Relaxed surfaces of Hf3MoO9 (P-1)

Miller indices refer to the conventional cell with roughly a = 11.7 Å, b = 5.1 Å, c = 5.4 Å, alpha = 90.0°, beta = 103.3°, gamma = 102.5°. A slab's termination, or an adsorbate's site, needn't be the most stable one. Unless it was free, the lattice is the bulk crystal's, which may come from another functional.

A (100) slab (12 Hf, 4 Mo and 36 O atoms), relaxed in r2SCAN:
52
Lattice="5.0286 5.3577 0 -5.1045 5.3577 0 0 0 25.7085" pbc="T T F"
O 2.008 2.662 6.332
O 1.973 7.998 6.313
O -0.606 3.58 7.109
O -0.633 8.936 7.109
O -1.043 6.267 7.151
O 4.028 6.267 7.152
Mo -1.906 2.406 7.558
Mo -1.934 7.769 7.564
Hf -4.425 5.042 7.82
Hf 0.644 5.029 7.816
O -2.853 4.036 8.641
O -3.592 6.725 8.648
O 1.472 6.723 8.637
O 2.217 4.04 8.65
O -1.142 2.353 9.51
O -0.264 4.999 9.509
O -1.176 7.713 9.51
O -0.304 10.362 9.514
Hf 0.423 1.486 10.432
Hf 0.388 6.839 10.428
Hf -1.856 4.124 10.465
Hf 3.213 4.126 10.472
O 1.791 2.763 11.332
O 1.752 8.119 11.327
O -3.238 5.432 11.357
O 1.828 5.432 11.354
O -0.682 2.993 11.891
O -0.754 5.68 11.865
O 4.309 5.679 11.868
O -0.721 8.349 11.894
Hf 0.686 4.269 12.792
Hf -2.14 6.983 12.75
Hf 2.925 6.985 12.752
Hf 0.647 9.627 12.79
O -2.815 3.399 13.707
O 2.249 3.395 13.713
O -3.726 6.104 13.71
O 1.342 6.103 13.712
O -1.1 1.717 14.568
O -0.401 4.389 14.577
O -1.141 7.071 14.573
O -0.437 9.743 14.581
Hf 0.465 0.719 15.4
Hf 0.431 6.078 15.405
Mo 3.011 3.342 15.659
Mo -2.052 3.351 15.655
O 1.711 2.173 16.11
O -2.95 4.848 16.066
O 2.114 4.842 16.071
O 1.677 7.535 16.103
O -0.898 3.107 16.895
O -0.937 8.446 16.895

A (100) slab with H2O added as an adsorbate (2 H, 12 Hf, 4 Mo and 37 O atoms), relaxed in r2SCAN with the first 14 atoms held:
55
Lattice="5.0286 5.3577 0 -5.1045 5.3577 0 0 0 25.7085" pbc="T T F"
O 2.008 2.662 6.332
O 1.973 7.998 6.313
O -0.606 3.58 7.109
O -0.633 8.936 7.109
O -1.043 6.267 7.151
O 4.028 6.267 7.152
Mo -1.906 2.406 7.558
Mo -1.934 7.769 7.564
Hf -4.425 5.042 7.82
Hf 0.644 5.029 7.816
O -2.853 4.036 8.641
O -3.592 6.725 8.648
O 1.472 6.723 8.637
O 2.217 4.04 8.65
O -1.152 2.34 9.506
O -0.267 5.006 9.506
O -1.182 7.704 9.512
O -0.303 10.364 9.511
Hf 0.411 1.483 10.436
Hf 0.389 6.848 10.426
Hf -1.846 4.112 10.461
Hf 3.245 4.113 10.489
O 1.849 5.445 11.34
O 1.742 8.14 11.344
O 1.783 2.769 11.36
O -3.229 5.432 11.361
O -0.679 2.983 11.862
O -0.738 5.633 11.855
O 4.331 5.644 11.872
O -0.714 8.337 11.894
Hf -2.182 6.89 12.696
Hf 2.892 6.941 12.706
Hf 0.693 4.275 12.774
Hf 0.691 9.619 12.864
O 2.315 3.358 13.745
O -2.744 3.375 13.773
O -3.634 5.995 13.821
O 1.38 6.056 13.761
O -1.038 1.627 14.381
O -1.05 7.001 14.366
O -0.2 4.263 14.579
O -0.423 9.666 14.641
Mo 3.086 3.32 15.498
Hf 0.3 6.118 15.45
Hf 0.36 0.794 15.581
Mo -1.805 3.168 15.618
O -3.148 7.42 16.023
O 2.268 4.726 16.111
O 1.768 7.551 16.056
O -1.933 4.764 16.308
O -0.595 2.36 16.672
O -0.697 7.791 16.72
H -0.091 8.512 17.02
O 0.148 10.3 17.182
H -4.901 5.29 18.077

A (100) slab with NH3 added as an adsorbate (3 H, 12 Hf, 4 Mo, 1 N and 36 O atoms), relaxed in r2SCAN with the first 14 atoms held:
56
Lattice="5.0286 5.3577 0 -5.1045 5.3577 0 0 0 25.7085" pbc="T T F"
O 2.008 2.662 6.332
O 1.973 7.998 6.313
O -0.606 3.58 7.109
O -0.633 8.936 7.109
O -1.043 6.267 7.151
O 4.028 6.267 7.152
Mo -1.906 2.406 7.558
Mo -1.934 7.769 7.564
Hf -4.425 5.042 7.82
Hf 0.644 5.029 7.816
O -2.853 4.036 8.641
O -3.592 6.725 8.648
O 1.472 6.723 8.637
O 2.217 4.04 8.65
O -1.154 2.342 9.512
O -0.268 5.006 9.504
O -1.185 7.702 9.511
O -0.308 10.365 9.507
Hf 0.409 1.481 10.431
Hf 0.378 6.839 10.428
Hf -1.835 4.116 10.471
Hf 3.238 4.115 10.484
O 1.779 2.772 11.338
O 1.741 8.135 11.343
O -3.233 5.431 11.351
O 1.839 5.437 11.358
O -0.675 2.982 11.878
O -0.741 5.631 11.86
O 4.324 5.638 11.869
O -0.714 8.332 11.881
Hf -2.197 6.907 12.666
Hf 2.877 6.934 12.677
Hf 0.72 4.253 12.829
Hf 0.685 9.606 12.854
O 2.312 3.333 13.752
O -2.744 3.368 13.777
O -3.656 6.006 13.79
O 1.391 6.047 13.788
O -1.041 1.651 14.348
O -1.06 6.977 14.337
O -0.207 4.268 14.654
O -0.347 9.646 14.653
Hf 0.306 0.764 15.479
Hf 0.271 6.14 15.451
Mo -1.843 3.147 15.621
Mo -1.972 8.527 15.59
O 1.823 2.034 16.021
O 1.735 7.532 16.056
O 2.545 4.67 16.262
O -2.044 4.717 16.368
O -0.692 2.273 16.686
O -0.754 7.734 16.673
H 0.177 9.359 17.41
N -4.66 5.003 17.502
H -3.704 5.102 17.833
H 4.839 5.388 18.193
